Relaxed surfaces of Nb2VSe8S (P21/m)

Miller indices refer to the conventional cell with roughly a = 9.9 Å, b = 3.5 Å, c = 15.4 Å, beta = 108.3°. A slab's termination, or an adsorbate's site, needn't be the most stable one. Unless it was free, the lattice is the bulk crystal's, which may come from another functional.

A (10-1) slab (16 Nb, 8 S, 64 Se and 8 V atoms), relaxed in r2SCAN+rVV10:
96
Lattice="6.9595 0 0 -0.0202 15.4978 0 0 0 31.6624" pbc="T T F"
Se 2.597 14.01 7.379
Se 6.077 14.01 7.379
Se 0.855 5.98 8
Se 4.335 5.98 8
Se 0.852 8.688 8.025
Se 4.332 8.688 8.025
Se 0.856 3.461 8.228
Se 4.336 3.461 8.228
Se 0.85 11.557 8.274
Se 4.33 11.557 8.274
Se 2.612 0.307 8.826
Se 6.092 0.307 8.826
V 0.854 13.951 9.351
V 4.334 13.951 9.351
Nb 2.591 10.021 9.486
Nb 6.071 10.021 9.486
Nb 2.595 4.83 9.643
Nb 6.075 4.83 9.643
Se 2.594 7.4 10.618
Se 6.074 7.4 10.618
S 2.596 12.759 10.595
S 6.076 12.759 10.595
Se 2.597 2.354 10.82
Se 6.076 2.354 10.82
Se 0.852 9.947 11.447
Se 4.332 9.947 11.447
Se 0.856 4.902 11.643
Se 4.335 4.902 11.643
S 0.837 15.07 11.689
S 4.317 15.07 11.689
Nb 0.854 7.471 12.615
Nb 4.334 7.471 12.615
Nb 0.858 2.283 12.781
Nb 4.337 2.283 12.781
V 2.58 13.863 12.924
V 6.06 13.863 12.924
Se 0.842 12.001 13.428
Se 4.322 12.001 13.428
Se 2.599 0.761 14.025
Se 6.079 0.761 14.025
Se 2.594 8.84 14.029
Se 6.073 8.84 14.029
Se 2.597 3.627 14.24
Se 6.076 3.627 14.24
Se 2.594 6.333 14.259
Se 6.074 6.333 14.259
Se 0.838 13.786 14.886
Se 4.318 13.786 14.886
Se 2.587 10.906 16.777
Se 6.067 10.906 16.777
Se 0.852 2.862 17.403
Se 4.331 2.862 17.403
Se 0.849 5.567 17.423
Se 4.329 5.567 17.423
Se 0.852 0.354 17.633
Se 4.332 0.354 17.633
Se 0.847 8.434 17.638
Se 4.327 8.434 17.638
Se 2.584 12.692 18.235
Se 6.063 12.692 18.235
V 0.846 10.829 18.738
V 4.326 10.829 18.738
Nb 2.588 6.911 18.881
Nb 6.068 6.911 18.881
Nb 2.592 1.723 19.048
Nb 6.072 1.723 19.048
Se 2.59 4.293 20.019
Se 6.07 4.293 20.019
S 2.589 9.622 19.973
S 6.069 9.622 19.973
Se 2.574 14.746 20.215
Se 6.053 14.746 20.215
Se 0.849 6.84 20.842
Se 4.329 6.84 20.842
Se 0.852 1.795 21.044
Se 4.332 1.795 21.044
S 0.83 11.933 21.067
S 4.31 11.933 21.067
Nb 0.851 4.364 22.02
Nb 4.33 4.364 22.02
Nb 0.835 14.672 22.176
Nb 4.314 14.672 22.176
V 2.572 10.741 22.312
V 6.052 10.741 22.312
Se 0.834 8.887 22.837
Se 4.314 8.887 22.837
Se 2.59 5.734 23.434
Se 6.07 5.734 23.434
Se 2.576 13.135 23.389
Se 6.055 13.135 23.389
Se 2.594 0.507 23.637
Se 6.074 0.507 23.637
Se 2.591 3.215 23.663
Se 6.071 3.215 23.663
Se 0.829 10.682 24.283
Se 4.309 10.682 24.283

A (001) slab (8 Nb, 4 S, 32 Se and 4 V atoms), relaxed in r2SCAN+rVV10 with the first 16 atoms held:
48
Lattice="6.9595 0 0 -0.0068 9.9015 0 0 0 27.5941" pbc="T T F"
Se 0.876 2.951 11.812
Se 4.356 2.951 11.812
Se 0.877 6.482 12.318
Se 4.357 6.482 12.318
Se 2.617 9.287 12.533
Se 6.096 9.287 12.533
Nb 2.617 4.605 12.876
Nb 6.096 4.605 12.876
Nb 0.877 8.392 14.283
Nb 4.357 8.392 14.283
Se 0.877 3.655 14.616
Se 4.357 3.655 14.616
Se 2.623 0.417 14.829
Se 6.103 0.417 14.829
Se 2.617 6.524 14.993
Se 6.096 6.524 14.993
Se 0.871 8.263 7.409
Se 4.35 8.263 7.409
Se 2.619 2.424 7.501
Se 6.099 2.424 7.501
S 0.877 5.15 7.596
S 4.357 5.15 7.596
V 2.611 6.55 8.367
V 6.091 6.55 8.367
V 0.879 3.305 9.221
V 4.358 3.305 9.221
Se 2.616 1.378 9.521
Se 6.096 1.377 9.521
Se 0.874 7.882 9.721
Se 4.353 7.882 9.721
S 2.618 4.794 10.1
S 6.098 4.794 10.1
Se 0.877 8.309 17.02
Se 4.356 8.309 17.02
Se 0.877 4.531 17.218
Se 4.357 4.531 17.218
Se 2.623 1.32 17.338
Se 6.103 1.32 17.338
Nb 2.617 6.448 17.761
Nb 6.096 6.448 17.761
Nb 0.883 0.344 19.046
Nb 4.363 0.344 19.046
Se 0.877 5.572 19.509
Se 4.356 5.572 19.509
Se 2.616 8.358 19.744
Se 6.096 8.358 19.744
Se 2.622 1.583 20.468
Se 6.102 1.583 20.468

A (10-2) slab (16 Nb, 8 S, 64 Se and 8 V atoms), relaxed in r2SCAN+rVV10 with the first 56 atoms held:
96
Lattice="6.9595 0 0 -0.0135 20.8785 0 0 0 32.3037" pbc="T T F"
Se 2.582 20.63 12.833
Se 6.062 20.63 12.833
Nb 0.857 3.925 13.086
Nb 4.336 3.925 13.086
Se 0.857 6.665 13.139
Se 4.337 6.665 13.139
V 0.854 11.171 13.085
V 4.334 11.171 13.085
Se 2.591 13.057 13.48
Se 6.071 13.057 13.48
S 2.6 9.542 13.644
S 6.08 9.542 13.644
Se 2.596 2.173 14.054
Se 6.076 2.173 14.054
Se 0.836 16.13 14.357
Se 4.316 16.13 14.357
Se 2.596 4.521 14.96
Se 6.076 4.521 14.96
Se 0.836 18.479 15.263
Se 4.316 18.479 15.263
S 0.833 11.11 15.673
S 4.312 11.11 15.673
Se 0.841 7.595 15.837
Se 4.321 7.595 15.837
V 2.578 9.48 16.232
V 6.058 9.48 16.232
Se 2.575 13.987 16.178
Se 6.055 13.987 16.178
Nb 2.576 16.726 16.231
Nb 6.056 16.726 16.231
Se 0.85 0.022 16.484
Se 4.33 0.022 16.484
Se 0.836 8.521 17.946
Se 4.315 8.521 17.946
Nb 0.836 13.045 17.896
Nb 4.316 13.045 17.896
Se 0.849 2.494 17.981
Se 4.329 2.494 17.981
Se 0.836 15.898 18.05
Se 4.316 15.898 18.05
Se 2.576 18.596 18.235
Se 6.056 18.596 18.235
Se 2.59 5.095 18.338
Se 6.07 5.095 18.338
Se 2.576 11.122 18.303
Se 6.056 11.122 18.303
Nb 2.59 0.571 18.389
Nb 6.069 0.571 18.389
Se 2.575 13.594 19.8
Se 6.055 13.594 19.8
V 0.847 4.136 20.052
V 4.327 4.136 20.052
Nb 0.836 17.769 20.054
Nb 4.316 17.769 20.054
Se 0.837 20.508 20.106
Se 4.317 20.508 20.106
Se 0.856 2.282 7.381
Se 4.336 2.282 7.381
Se 0.856 4.653 8.28
Se 4.336 4.653 8.28
Se 2.596 0.139 9.132
Se 6.076 0.139 9.132
Nb 2.596 2.891 9.233
Nb 6.076 2.891 9.233
Se 0.857 7.07 9.519
Se 4.336 7.07 9.519
Se 2.584 18.256 10.766
Se 6.064 18.256 10.766
Nb 0.843 20.137 10.939
Nb 4.322 20.137 10.939
Se 0.856 9.53 11.031
Se 4.335 9.53 11.031
Se 0.856 2.069 11.063
Se 4.336 2.069 11.063
Se 2.596 4.759 11.265
Se 6.076 4.759 11.265
Nb 2.596 7.61 11.42
Nb 6.076 7.61 11.42
Se 2.597 12.132 11.367
Se 6.077 12.132 11.367
Se 2.588 6.005 20.447
Se 6.068 6.005 20.447
S 2.589 2.451 20.499
S 6.069 2.451 20.499
Se 2.576 16.008 21.018
Se 6.056 16.008 21.018
Se 2.576 18.375 21.924
Se 6.056 18.375 21.924
S 0.846 4.056 22.487
S 4.326 4.056 22.487
V 2.58 2.508 22.938
V 6.06 2.508 22.938
Se 0.843 0.591 22.961
Se 4.323 0.591 22.961
Se 0.839 1.991 24.826
Se 4.319 1.991 24.826

A (100) slab (16 Nb, 8 S, 64 Se and 8 V atoms), relaxed in r2SCAN+rVV10 with the first 66 atoms held:
96
Lattice="6.9595 0 0 -0.027 15.5091 0 0 0 37.4886" pbc="T T F"
Se 0.856 3.863 12.307
Se 4.336 3.863 12.307
Nb 2.596 5.808 12.594
Nb 6.076 5.808 12.594
Nb 0.857 9.701 13.335
Nb 4.336 9.701 13.335
Se 2.596 11.646 13.622
Se 6.076 11.646 13.622
Se 0.856 7.079 14.136
Se 4.336 7.079 14.136
Se 2.59 14.933 14.59
Se 6.07 14.933 14.59
Se 2.612 1.726 14.683
Se 6.091 1.726 14.683
Se 2.596 4.559 15.032
Se 6.075 4.559 15.032
Se 2.596 9.802 15.335
Se 6.076 9.802 15.335
V 0.874 0.543 16.204
V 4.354 0.543 16.204
Nb 0.856 5.688 16.633
Nb 4.336 5.688 16.633
Se 0.849 13.471 16.77
Se 4.329 13.471 16.77
Se 2.596 7.641 16.975
Se 6.075 7.641 16.975
S 0.853 2.842 17.395
S 4.333 2.842 17.395
S 2.62 0.33 17.914
S 6.1 0.33 17.914
Se 0.85 11.04 18.334
Se 4.33 11.04 18.334
Se 2.597 5.21 18.539
Se 6.076 5.21 18.539
Nb 2.59 12.993 18.677
Nb 6.069 12.993 18.677
V 2.599 2.629 19.105
V 6.078 2.629 19.105
Se 0.85 8.88 19.974
Se 4.33 8.88 19.974
Se 0.85 14.122 20.277
Se 4.33 14.122 20.277
Se 0.861 1.446 20.626
Se 4.341 1.446 20.626
Se 0.856 3.748 20.719
Se 4.336 3.748 20.719
Se 2.59 11.602 21.173
Se 6.069 11.602 21.173
Se 0.85 7.035 21.687
Se 4.329 7.035 21.687
Nb 2.589 8.98 21.974
Nb 6.069 8.98 21.974
Nb 0.85 12.873 22.715
Nb 4.33 12.873 22.715
Se 2.59 14.818 23.002
Se 6.069 14.818 23.002
Se 0.85 10.251 23.516
Se 4.329 10.251 23.516
Se 2.61 2.596 23.97
Se 6.09 2.596 23.97
Se 2.605 4.898 24.063
Se 6.085 4.898 24.063
Se 2.589 7.731 24.412
Se 6.069 7.731 24.412
Se 2.589 12.974 24.715
Se 6.069 12.974 24.715
Se 0.854 10.778 7.763
Se 4.334 10.778 7.763
Se 0.857 7.843 8.925
Se 4.336 7.843 8.925
Nb 2.596 9.767 9.345
Nb 6.076 9.767 9.345
Se 0.856 5.738 10.575
Se 4.336 5.738 10.575
Se 0.856 11.01 10.932
Se 4.336 11.01 10.932
Se 2.596 8.43 11.803
Se 6.076 8.43 11.803
V 0.866 3.86 25.569
V 4.346 3.86 25.569
Nb 0.852 8.822 26.056
Nb 4.331 8.822 26.056
Se 2.59 10.771 26.382
Se 6.07 10.771 26.382
S 0.853 6.069 26.719
S 4.333 6.069 26.719
S 2.601 3.504 27.121
S 6.081 3.504 27.121
Se 2.593 8.317 27.972
Se 6.073 8.317 27.972
V 2.594 5.68 28.382
V 6.074 5.68 28.382
Se 0.854 4.306 29.737
Se 4.334 4.306 29.737
Se 0.854 6.544 30.129
Se 4.334 6.544 30.129
